Relaxed surfaces of NMo2SnTa (P4/nmm)

Miller indices refer to the conventional cell with roughly a = 3.1 Å, c = 15.8 Å. A slab's termination, or an adsorbate's site, needn't be the most stable one. Unless it was free, the lattice is the bulk crystal's, which may come from another functional.

A (001) slab (4 Mo, 2 N, 2 Sn and 2 Ta atoms), relaxed in r2SCAN with the first 4 atoms held:
10
Lattice="3.0985 0 0 0 3.0985 0 0 0 28.1036" pbc="T T F"
Ta 2.324 2.324 12.759
N 0.775 0.775 13.096
N 2.324 2.324 15.008
Ta 0.775 0.775 15.344
Sn 0.775 0.775 7.389
Mo 2.324 2.324 9.46
Mo 0.775 0.775 10.914
Mo 2.324 2.324 17.19
Mo 0.775 0.775 18.643
Sn 2.324 2.324 20.714
